Relaxed structures: P6/mmm NbAu2(10-10) on Fm-3m CaO(100)

7 cells of NbAu2(10-10) on 8 of CaO(100), with [1-210] along [001]; the film is strained by +3.1% and +0.2% in the plane and −1.1% along its normal. The learned potential PET-MAD placed the film on the substrate, for up to three pairs of terminations. DFT then relaxed up to 6 Å on each side of the interface, with the rest of the substrate held and the rest of the film rigid, and the same atoms of each slab alone.

The interface (42 Au, 64 Ca, 21 Nb and 64 O atoms), relaxed in r2SCAN+rVV10:
191
Lattice="3.3892 3.3892 0 -13.5567 13.5567 0 0 0 43.2" pbc="T T F"
O -0.001 3.386 6.739
O 3.389 3.386 6.739
Ca -1.694 5.081 6.708
Ca 1.696 5.081 6.708
O -3.39 6.775 6.739
O -0.001 6.775 6.739
Ca -5.083 8.47 6.708
Ca -1.694 8.47 6.708
O -6.779 10.165 6.739
O -3.39 10.165 6.739
Ca -8.472 11.859 6.708
Ca -5.083 11.859 6.708
O -10.168 13.554 6.739
O -6.779 13.554 6.739
Ca -11.861 15.248 6.708
Ca -8.472 15.248 6.708
Ca 0.001 -0.001 9.074
O 1.694 1.694 9.084
Ca -3.388 3.388 9.074
Ca 0.001 3.388 9.074
O -1.695 5.084 9.084
O 1.694 5.084 9.084
Ca -6.778 6.777 9.074
Ca -3.389 6.777 9.074
O -5.085 8.473 9.084
O -1.695 8.473 9.084
Ca -10.167 10.167 9.074
Ca -6.778 10.166 9.074
O -8.474 11.862 9.084
O -5.085 11.862 9.084
Ca -10.167 13.556 9.074
O -8.474 15.251 9.084
O 0 0 11.466
Ca -1.695 1.695 11.466
Ca 1.695 1.695 11.466
O -3.389 3.389 11.466
O 0 3.389 11.466
Ca -5.084 5.084 11.466
Ca -1.695 5.084 11.466
O -6.778 6.778 11.466
O -3.389 6.778 11.466
Ca -8.473 8.473 11.466
Ca -5.084 8.473 11.466
O -10.167 10.167 11.466
O -6.778 10.168 11.466
Ca -11.862 11.862 11.466
Ca -8.473 11.862 11.466
O -10.167 13.557 11.466
Ca 0 0 13.862
O -1.695 1.695 13.862
O 1.695 1.695 13.862
Ca -3.389 3.389 13.862
Ca 0 3.389 13.862
O -5.084 5.084 13.862
O -1.695 5.084 13.862
Ca -6.778 6.778 13.862
Ca -3.389 6.778 13.862
O -8.473 8.473 13.862
O -5.084 8.473 13.862
Ca -10.167 10.167 13.862
Ca -6.778 10.168 13.862
O -11.862 11.862 13.862
O -8.473 11.862 13.862
Ca -10.167 13.557 13.862
O 0 0 16.259
Ca -1.695 1.695 16.259
Ca 1.695 1.695 16.259
O -3.389 3.389 16.259
O 0 3.389 16.259
Ca -5.084 5.084 16.259
Ca -1.695 5.084 16.259
O -6.778 6.778 16.259
O -3.389 6.778 16.259
Ca -8.473 8.473 16.259
Ca -5.084 8.473 16.259
O -10.167 10.167 16.259
O -6.778 10.168 16.259
Ca -11.862 11.862 16.259
Ca -8.473 11.862 16.259
O -10.167 13.557 16.259
Ca 0 0 18.655
O -1.695 1.695 18.655
O 1.695 1.695 18.655
Ca -3.389 3.389 18.655
Ca 0 3.389 18.655
O -5.084 5.084 18.655
O -1.695 5.084 18.655
Ca -6.778 6.778 18.655
Ca -3.389 6.778 18.655
O -8.473 8.473 18.655
O -5.084 8.473 18.655
Ca -10.167 10.167 18.655
Ca -6.778 10.168 18.655
O -11.862 11.862 18.655
O -8.473 11.862 18.655
Ca -10.167 13.557 18.655
Ca -8.472 8.473 20.912
Ca -5.101 5.102 21.036
O -6.801 6.802 21.029
O -10.144 10.145 21.029
O -6.778 10.167 20.953
Ca -11.843 11.844 21.036
Ca -1.694 1.695 21.051
O -3.401 3.402 21.057
O 0.001 3.39 21.109
Ca -1.708 5.098 21.063
O -3.413 6.803 21.094
Ca -5.115 8.505 21.05
Ca -8.441 11.831 21.05
O -13.544 13.545 21.057
O -10.142 13.532 21.095
Ca -11.848 15.238 21.063
O -1.742 5.133 23.263
O -5.205 8.597 23.259
O -8.348 11.739 23.259
O -11.812 15.203 23.263
Ca -6.846 6.848 23.367
Ca -10.096 10.098 23.367
Ca -3.423 3.424 23.462
Ca -13.521 13.522 23.461
Ca 0.001 3.39 23.613
Ca -3.419 6.81 23.645
Ca -10.134 13.526 23.644
O -1.693 1.695 23.818
O -5.272 5.274 23.819
O -11.67 11.672 23.818
Ca -6.776 10.168 23.99
O -8.47 8.473 24.453
Nb -1.691 1.697 25.962
Nb -5.466 5.471 25.97
Nb -11.476 11.481 25.969
Nb -7.513 7.519 26.3
Nb -9.425 9.43 26.301
Nb -3.585 3.592 26.479
Nb -13.351 13.358 26.476
Au -4.83 8.224 27.014
Au -8.72 12.115 27.011
Au 0.955 2.441 27.088
Au -0.946 4.341 27.087
Au -2.912 6.307 27.058
Au -10.637 14.032 27.063
Au -6.775 10.169 27.16
Au -0.741 0.748 28.736
Au -2.637 2.643 28.736
Au -4.616 4.622 28.71
Au -6.525 6.531 28.652
Au -8.47 8.475 28.722
Au -10.414 10.42 28.651
Au -12.323 12.329 28.71
Nb -1.936 5.331 29.904
Nb -3.862 7.258 29.939
Nb -5.796 9.191 29.925
Nb -7.748 11.144 29.927
Nb -9.678 13.074 29.938
Nb -11.613 15.009 29.913
Nb -0.003 3.4 29.963
Au -0.723 0.728 31.36
Au -2.66 2.664 31.36
Au -4.596 4.601 31.36
Au -6.533 6.538 31.36
Au -8.47 8.474 31.36
Au -10.406 10.411 31.36
Au -12.343 12.348 31.36
Au 0.973 2.421 32.586
Au -0.964 4.357 32.586
Au -2.9 6.294 32.586
Au -4.837 8.23 32.586
Au -6.774 10.167 32.586
Au -8.71 12.104 32.586
Au -10.647 14.04 32.586
Nb -1.677 1.7 33.986
Nb -3.614 3.637 33.986
Nb -5.551 5.574 33.986
Nb -7.487 7.51 33.986
Nb -9.424 9.447 33.986
Nb -11.361 11.384 33.986
Nb -13.297 13.32 33.986
Au 0.978 2.418 35.254
Au -0.959 4.354 35.254
Au -2.896 6.291 35.254
Au -4.832 8.228 35.254
Au -6.769 10.165 35.254
Au -8.706 12.101 35.254
Au -10.643 14.038 35.254
Au -0.724 0.728 36.549
Au -2.661 2.664 36.549
Au -4.598 4.601 36.549
Au -6.534 6.537 36.549
Au -8.471 8.474 36.549
Au -10.408 10.411 36.549
Au -12.344 12.348 36.549

The strained slab of P6/mmm NbAu2(10-10) alone (42 Au and 21 Nb atoms), relaxed in r2SCAN+rVV10:
63
Lattice="3.3892 3.3892 0 -13.5567 13.5567 0 0 0 24" pbc="T T F"
Nb -1.691 1.703 6.849
Nb -3.628 3.639 6.849
Nb -5.565 5.576 6.849
Nb -7.501 7.513 6.849
Nb -9.438 9.449 6.849
Nb -11.375 11.386 6.849
Nb -13.311 13.323 6.849
Au 0.972 2.429 7.692
Au -0.965 4.365 7.692
Au -2.902 6.302 7.692
Au -4.838 8.239 7.692
Au -6.775 10.175 7.692
Au -8.712 12.112 7.692
Au -10.648 14.049 7.692
Au -0.724 0.734 9.264
Au -2.66 2.671 9.264
Au -4.597 4.607 9.264
Au -6.534 6.544 9.264
Au -8.47 8.481 9.264
Au -10.407 10.418 9.264
Au -12.344 12.354 9.264
Nb 0.002 3.397 10.509
Nb -1.935 5.334 10.509
Nb -3.872 7.271 10.509
Nb -5.808 9.207 10.509
Nb -7.745 11.144 10.509
Nb -9.682 13.081 10.509
Nb -11.618 15.017 10.509
Au -0.728 0.734 11.924
Au -2.664 2.671 11.924
Au -4.601 4.607 11.924
Au -6.538 6.544 11.924
Au -8.474 8.481 11.924
Au -10.411 10.418 11.924
Au -12.348 12.354 11.924
Au 0.968 2.427 13.15
Au -0.968 4.364 13.15
Au -2.905 6.3 13.15
Au -4.842 8.237 13.15
Au -6.778 10.174 13.15
Au -8.715 12.11 13.15
Au -10.652 14.047 13.15
Nb -1.682 1.707 14.551
Nb -3.618 3.643 14.551
Nb -5.555 5.58 14.551
Nb -7.492 7.517 14.551
Nb -9.428 9.454 14.551
Nb -11.365 11.39 14.551
Nb -13.302 13.327 14.551
Au 0.973 2.424 15.818
Au -0.964 4.361 15.818
Au -2.9 6.298 15.818
Au -4.837 8.234 15.818
Au -6.774 10.171 15.818
Au -8.71 12.108 15.818
Au -10.647 14.044 15.818
Au -0.729 0.734 17.113
Au -2.665 2.671 17.113
Au -4.602 4.607 17.113
Au -6.539 6.544 17.113
Au -8.475 8.481 17.113
Au -10.412 10.417 17.113
Au -12.349 12.354 17.113

The interface (42 Au, 64 Ca, 21 Nb and 64 O atoms), relaxed in r2SCAN+rVV10:
191
Lattice="3.3892 3.3892 0 -13.5567 13.5567 0 0 0 43.2" pbc="T T F"
O -0.001 3.386 7.03
O 3.389 3.386 7.03
Ca -1.694 5.081 7
Ca 1.696 5.081 7
O -3.39 6.775 7.03
O -0.001 6.775 7.03
Ca -5.083 8.47 7
Ca -1.694 8.47 7
O -6.779 10.165 7.03
O -3.39 10.165 7.03
Ca -8.472 11.859 7
Ca -5.083 11.859 7
O -10.168 13.554 7.03
O -6.779 13.554 7.03
Ca -11.861 15.248 7
Ca -8.472 15.248 7
Ca 0.001 -0.001 9.366
O 1.694 1.694 9.375
Ca -3.388 3.388 9.366
Ca 0.001 3.388 9.366
O -1.695 5.084 9.375
O 1.694 5.084 9.375
Ca -6.778 6.777 9.366
Ca -3.389 6.777 9.366
O -5.085 8.473 9.375
O -1.695 8.473 9.375
Ca -10.167 10.167 9.366
Ca -6.778 10.166 9.366
O -8.474 11.862 9.375
O -5.085 11.862 9.375
Ca -10.167 13.556 9.366
O -8.474 15.251 9.375
O 0 0 11.757
Ca -1.695 1.695 11.757
Ca 1.695 1.695 11.757
O -3.389 3.389 11.757
O 0 3.389 11.757
Ca -5.084 5.084 11.757
Ca -1.695 5.084 11.757
O -6.778 6.778 11.757
O -3.389 6.778 11.757
Ca -8.473 8.473 11.757
Ca -5.084 8.473 11.757
O -10.167 10.167 11.757
O -6.778 10.168 11.757
Ca -11.862 11.862 11.757
Ca -8.473 11.862 11.757
O -10.167 13.557 11.757
Ca 0 0 14.154
O -1.695 1.695 14.154
O 1.695 1.695 14.154
Ca -3.389 3.389 14.154
Ca 0 3.389 14.154
O -5.084 5.084 14.154
O -1.695 5.084 14.154
Ca -6.778 6.778 14.154
Ca -3.389 6.778 14.154
O -8.473 8.473 14.154
O -5.084 8.473 14.154
Ca -10.167 10.167 14.154
Ca -6.778 10.168 14.154
O -11.862 11.862 14.154
O -8.473 11.862 14.154
Ca -10.167 13.557 14.154
O 0 0 16.55
Ca -1.695 1.695 16.55
Ca 1.695 1.695 16.55
O -3.389 3.389 16.55
O 0 3.389 16.55
Ca -5.084 5.084 16.55
Ca -1.695 5.084 16.55
O -6.778 6.778 16.55
O -3.389 6.778 16.55
Ca -8.473 8.473 16.55
Ca -5.084 8.473 16.55
O -10.167 10.167 16.55
O -6.778 10.168 16.55
Ca -11.862 11.862 16.55
Ca -8.473 11.862 16.55
O -10.167 13.557 16.55
Ca 0 0 18.947
O -1.695 1.695 18.947
O 1.695 1.695 18.947
Ca -3.389 3.389 18.947
Ca 0 3.389 18.947
O -5.084 5.084 18.947
O -1.695 5.084 18.947
Ca -6.778 6.778 18.947
Ca -3.389 6.778 18.947
O -8.473 8.473 18.947
O -5.084 8.473 18.947
Ca -10.167 10.167 18.947
Ca -6.778 10.168 18.947
O -11.862 11.862 18.947
O -8.473 11.862 18.947
Ca -10.167 13.557 18.947
O -6.758 6.783 21.313
O -3.4 6.77 21.35
Ca -8.47 8.477 21.275
Ca -5.074 8.486 21.307
Ca -1.717 8.477 21.342
O -10.162 10.19 21.321
O -6.776 10.174 21.27
Ca -8.458 11.872 21.317
O -3.384 3.399 21.373
O -0.013 3.377 21.376
Ca -1.698 5.101 21.352
Ca 1.682 5.072 21.359
O -10.174 13.546 21.358
O -13.547 13.563 21.376
Ca -11.846 15.249 21.357
Ca -8.468 15.229 21.351
O -8.459 8.484 23.516
O -5.094 8.55 23.631
Ca -6.776 10.154 23.588
O -1.709 5.142 23.701
O 1.654 5.054 23.71
Ca -3.482 6.793 23.734
Ca -6.8 6.875 23.712
O -1.779 8.496 23.686
Ca -10.059 10.142 23.731
O -8.387 11.854 23.664
Ca -10.15 13.469 23.744
O -11.813 15.248 23.714
O -8.456 15.174 23.701
Ca -0.05 3.347 23.755
Ca -3.39 3.456 23.768
Ca -13.494 13.559 23.776
Au 1.192 4.466 26.109
Au -1.346 5.71 26.087
Au -2.627 8.247 26.111
Au -5.145 9.623 26.104
Au -7.314 11.664 26.085
Au -8.596 14.216 26.134
Au -11.138 15.482 26.093
Au -7.351 8.508 27.223
Au 0.354 0.737 27.287
Au -1.063 3.175 27.283
Au -3.481 4.607 27.28
Au -4.944 7.031 27.274
Au -9.356 10.422 27.283
Au -10.767 12.881 27.275
Nb -6.268 10.984 28.538
Nb 1.502 3.248 28.622
Nb -0.202 5.417 28.617
Nb -2.358 7.095 28.617
Nb -4.032 9.284 28.614
Nb -8.197 12.932 28.62
Nb -9.944 15.107 28.618
Au -6.843 8.432 29.938
Au -1.054 2.593 29.962
Au -2.972 4.552 29.968
Au -4.925 6.473 29.962
Au -8.807 10.332 29.957
Au -10.741 12.272 29.952
Au -12.654 14.234 29.968
Au 0.652 4.293 31.22
Au -1.285 6.229 31.22
Au -3.222 8.166 31.22
Au -5.158 10.103 31.22
Au -7.095 12.039 31.22
Au -9.032 13.976 31.22
Au -10.968 15.913 31.22
Nb -0.071 1.63 32.592
Nb -2.007 3.566 32.592
Nb -3.944 5.503 32.592
Nb -5.881 7.44 32.592
Nb -7.817 9.376 32.592
Nb -9.754 11.313 32.592
Nb -11.691 13.25 32.592
Au 0.657 4.292 33.86
Au -1.28 6.229 33.86
Au -3.216 8.166 33.86
Au -5.153 10.102 33.86
Au -7.09 12.039 33.86
Au -9.026 13.976 33.86
Au -10.963 15.912 33.86
Au -1.036 2.6 35.512
Au -2.973 4.537 35.512
Au -4.91 6.474 35.512
Au -6.846 8.41 35.512
Au -8.783 10.347 35.512
Au -10.72 12.284 35.512
Au -12.656 14.22 35.512
Nb 1.629 3.324 36.25
Nb -0.307 5.26 36.25
Nb -2.244 7.197 36.25
Nb -4.181 9.134 36.25
Nb -6.117 11.07 36.25
Nb -8.054 13.007 36.25
Nb -9.991 14.944 36.25

The strained slab of P6/mmm NbAu2(10-10) alone (42 Au and 21 Nb atoms), relaxed in r2SCAN+rVV10:
63
Lattice="3.3892 3.3892 0 -13.5567 13.5567 0 0 0 24" pbc="T T F"
Au 0.66 4.291 6.899
Au -1.277 6.228 6.899
Au -3.213 8.165 6.899
Au -5.15 10.102 6.899
Au -7.085 12.039 6.899
Au -9.022 13.976 6.899
Au -10.959 15.912 6.899
Au -1.031 2.594 8.166
Au -2.968 4.531 8.166
Au -4.904 6.468 8.166
Au -6.841 8.405 8.166
Au -8.777 10.342 8.166
Au -10.714 12.279 8.166
Au -12.65 14.215 8.166
Nb 1.635 3.325 9.416
Nb -0.304 5.261 9.416
Nb -2.24 7.198 9.416
Nb -4.176 9.134 9.416
Nb -6.113 11.071 9.416
Nb -8.049 13.008 9.416
Nb -9.987 14.945 9.416
Au -1.028 2.599 10.848
Au -2.965 4.535 10.848
Au -4.901 6.472 10.848
Au -6.838 8.409 10.848
Au -8.775 10.345 10.848
Au -10.711 12.282 10.848
Au -12.648 14.219 10.848
Au 0.665 4.295 12.076
Au -1.272 6.232 12.076
Au -3.209 8.168 12.076
Au -5.145 10.105 12.076
Au -7.082 12.041 12.076
Au -9.019 13.978 12.076
Au -10.955 15.915 12.076
Nb -0.058 1.632 13.448
Nb -1.994 3.569 13.448
Nb -3.931 5.505 13.448
Nb -5.868 7.442 13.448
Nb -7.804 9.379 13.448
Nb -9.741 11.315 13.448
Nb -11.678 13.252 13.448
Au 0.67 4.295 14.716
Au -1.267 6.231 14.716
Au -3.204 8.168 14.716
Au -5.14 10.105 14.716
Au -7.077 12.041 14.716
Au -9.014 13.978 14.716
Au -10.95 15.915 14.716
Au -1.023 2.603 16.368
Au -2.96 4.539 16.368
Au -4.897 6.476 16.368
Au -6.833 8.412 16.368
Au -8.77 10.349 16.368
Au -10.707 12.286 16.368
Au -12.643 14.223 16.368
Nb 1.642 3.326 17.106
Nb -0.294 5.263 17.106
Nb -2.231 7.199 17.106
Nb -4.168 9.136 17.106
Nb -6.104 11.072 17.106
Nb -8.041 13.009 17.106
Nb -9.978 14.946 17.106

The interface (42 Au, 64 Ca, 21 Nb and 64 O atoms), relaxed in r2SCAN+rVV10:
191
Lattice="3.3892 3.3892 0 -13.5567 13.5567 0 0 0 43.2" pbc="T T F"
O -0.001 3.386 6.597
O 3.389 3.386 6.597
Ca -1.694 5.081 6.566
Ca 1.696 5.081 6.566
O -3.39 6.775 6.597
O -0.001 6.775 6.597
Ca -5.083 8.47 6.566
Ca -1.694 8.47 6.566
O -6.779 10.165 6.597
O -3.39 10.165 6.597
Ca -8.472 11.859 6.566
Ca -5.083 11.859 6.566
O -10.168 13.554 6.597
O -6.779 13.554 6.597
Ca -11.861 15.248 6.566
Ca -8.472 15.248 6.566
Ca 0.001 -0.001 8.932
O 1.694 1.694 8.942
Ca -3.388 3.388 8.932
Ca 0.001 3.388 8.932
O -1.695 5.084 8.942
O 1.694 5.084 8.942
Ca -6.778 6.777 8.932
Ca -3.389 6.777 8.932
O -5.085 8.473 8.942
O -1.695 8.473 8.942
Ca -10.167 10.167 8.932
Ca -6.778 10.166 8.932
O -8.474 11.862 8.942
O -5.085 11.862 8.942
Ca -10.167 13.556 8.932
O -8.474 15.251 8.942
O 0 0 11.324
Ca -1.695 1.695 11.324
Ca 1.695 1.695 11.324
O -3.389 3.389 11.324
O 0 3.389 11.324
Ca -5.084 5.084 11.324
Ca -1.695 5.084 11.324
O -6.778 6.778 11.324
O -3.389 6.778 11.324
Ca -8.473 8.473 11.324
Ca -5.084 8.473 11.324
O -10.167 10.167 11.324
O -6.778 10.168 11.324
Ca -11.862 11.862 11.324
Ca -8.473 11.862 11.324
O -10.167 13.557 11.324
Ca 0 0 13.72
O -1.695 1.695 13.72
O 1.695 1.695 13.72
Ca -3.389 3.389 13.72
Ca 0 3.389 13.72
O -5.084 5.084 13.72
O -1.695 5.084 13.72
Ca -6.778 6.778 13.72
Ca -3.389 6.778 13.72
O -8.473 8.473 13.72
O -5.084 8.473 13.72
Ca -10.167 10.167 13.72
Ca -6.778 10.168 13.72
O -11.862 11.862 13.72
O -8.473 11.862 13.72
Ca -10.167 13.557 13.72
O 0 0 16.117
Ca -1.695 1.695 16.117
Ca 1.695 1.695 16.117
O -3.389 3.389 16.117
O 0 3.389 16.117
Ca -5.084 5.084 16.117
Ca -1.695 5.084 16.117
O -6.778 6.778 16.117
O -3.389 6.778 16.117
Ca -8.473 8.473 16.117
Ca -5.084 8.473 16.117
O -10.167 10.167 16.117
O -6.778 10.168 16.117
Ca -11.862 11.862 16.117
Ca -8.473 11.862 16.117
O -10.167 13.557 16.117
Ca 0 0 18.513
O -1.695 1.695 18.513
O 1.695 1.695 18.513
Ca -3.389 3.389 18.513
Ca 0 3.389 18.513
O -5.084 5.084 18.513
O -1.695 5.084 18.513
Ca -6.778 6.778 18.513
Ca -3.389 6.778 18.513
O -8.473 8.473 18.513
O -5.084 8.473 18.513
Ca -10.167 10.167 18.513
Ca -6.778 10.168 18.513
O -11.862 11.862 18.513
O -8.473 11.862 18.513
Ca -10.167 13.557 18.513
O -3.385 3.39 20.943
O -0.01 3.393 20.937
O 3.372 3.385 20.899
Ca -1.688 5.087 20.906
Ca 1.716 5.052 20.896
O -3.383 6.766 20.937
Ca -5.129 8.497 20.894
Ca -1.724 8.492 20.896
O -3.391 10.148 20.901
O -6.78 10.16 20.887
Ca -8.479 11.854 20.898
Ca -5.117 11.887 20.887
O -6.783 13.548 20.877
O -10.172 13.552 20.885
Ca -11.835 15.204 20.892
Ca -8.445 15.216 20.886
O -5.131 8.465 23.202
O -8.486 11.846 23.174
O -5.113 11.876 23.169
O -11.865 15.2 23.198
O -8.455 15.216 23.166
O -1.67 1.703 23.257
Ca 0.069 3.273 23.295
Ca -3.353 3.417 23.27
O -5.069 5.101 23.255
O -1.7 5.072 23.284
Ca -3.5 6.841 23.295
Ca -6.82 10.205 23.333
Ca -3.527 10.248 23.282
Ca -10.128 13.512 23.33
Ca -6.794 13.538 23.341
Ca -10.082 16.804 23.277
Au 1.671 4.602 25.457
Au -1.326 5.436 25.458
Au -2.155 8.432 25.453
Au -6.279 7.973 26.134
Au -8.307 9.997 26.142
Au -10.274 12.009 26.142
Au -12.342 13.983 26.135
Nb -7.603 12.685 27.406
Nb -5.668 10.813 27.461
Nb -9.496 14.65 27.454
Nb 2.197 3.023 27.584
Nb -3.718 8.947 27.587
Nb 0.162 4.979 27.682
Nb -1.771 6.919 27.683
Au -0.534 2.346 28.566
Au -2.505 4.244 28.577
Au -4.4 6.218 28.569
Au -6.338 8.146 28.82
Au -8.304 10.062 28.826
Au -10.25 11.997 28.826
Au -12.157 13.973 28.823
Au 1.18 4.01 30.101
Au -0.795 5.954 30.126
Au -2.738 7.931 30.104
Au -4.679 9.873 30.113
Au -6.62 11.772 30.083
Au -8.539 13.681 30.081
Au -10.43 15.63 30.112
Nb 0.426 1.365 31.431
Nb -1.511 3.301 31.431
Nb -3.448 5.238 31.431
Nb -5.384 7.175 31.431
Nb -7.321 9.111 31.431
Nb -9.258 11.048 31.431
Nb -11.194 12.985 31.431
Au 1.149 4.027 32.771
Au -0.788 5.964 32.771
Au -2.724 7.9 32.771
Au -4.661 9.837 32.771
Au -6.598 11.774 32.771
Au -8.535 13.71 32.771
Au -10.471 15.647 32.771
Au -0.545 2.331 34.017
Au -2.481 4.268 34.017
Au -4.418 6.205 34.017
Au -6.355 8.141 34.017
Au -8.291 10.078 34.017
Au -10.228 12.015 34.017
Au -12.165 13.951 34.017
Nb 2.117 3.053 35.395
Nb 0.18 4.99 35.395
Nb -1.756 6.927 35.395
Nb -3.693 8.863 35.395
Nb -5.63 10.8 35.395
Nb -7.567 12.737 35.395
Nb -9.503 14.673 35.395
Au -0.551 2.323 36.711
Au -2.488 4.26 36.711
Au -4.424 6.196 36.711
Au -6.361 8.133 36.711
Au -8.298 10.07 36.711
Au -10.234 12.007 36.711
Au -12.171 13.943 36.711

The strained slab of P6/mmm NbAu2(10-10) alone (42 Au and 21 Nb atoms), relaxed in r2SCAN+rVV10:
63
Lattice="3.3892 3.3892 0 -13.5567 13.5567 0 0 0 24" pbc="T T F"
Au -0.609 2.231 6.705
Au -2.523 4.191 6.706
Au -4.482 6.105 6.705
Au -6.403 8.058 6.706
Au -8.357 9.977 6.704
Au -10.276 11.931 6.706
Au -12.218 13.863 6.705
Nb 2.065 2.98 8.036
Nb 0.127 4.916 8.037
Nb -1.807 6.849 8.036
Nb -3.747 8.79 8.038
Nb -5.677 10.72 8.037
Nb -7.624 12.668 8.036
Nb -9.553 14.594 8.038
Au -0.595 2.259 9.392
Au -2.538 4.189 9.393
Au -4.468 6.132 9.392
Au -6.41 8.063 9.393
Au -8.341 10.006 9.391
Au -10.283 11.938 9.393
Au -12.219 13.875 9.392
Au 1.1 3.953 10.658
Au -0.842 5.884 10.658
Au -2.773 7.826 10.658
Au -4.715 9.758 10.659
Au -6.646 11.699 10.657
Au -8.587 13.632 10.659
Au -10.524 15.569 10.658
Nb 0.37 1.288 12.003
Nb -1.566 3.224 12.003
Nb -3.503 5.161 12.003
Nb -5.44 7.098 12.003
Nb -7.376 9.034 12.003
Nb -9.313 10.971 12.003
Nb -11.25 12.908 12.003
Au 1.094 3.95 13.343
Au -0.843 5.887 13.343
Au -2.78 7.823 13.343
Au -4.716 9.76 13.343
Au -6.653 11.697 13.343
Au -8.59 13.633 13.343
Au -10.526 15.57 13.343
Au -0.6 2.254 14.589
Au -2.536 4.191 14.589
Au -4.473 6.128 14.589
Au -6.41 8.064 14.589
Au -8.347 10.001 14.589
Au -10.283 11.937 14.589
Au -12.22 13.874 14.589
Nb 2.062 2.976 15.966
Nb 0.125 4.913 15.966
Nb -1.812 6.85 15.966
Nb -3.748 8.786 15.966
Nb -5.685 10.723 15.966
Nb -7.622 12.66 15.966
Nb -9.558 14.596 15.966
Au -0.606 2.246 17.283
Au -2.543 4.183 17.283
Au -4.48 6.119 17.283
Au -6.416 8.056 17.283
Au -8.353 9.993 17.283
Au -10.29 11.929 17.283
Au -12.226 13.866 17.283
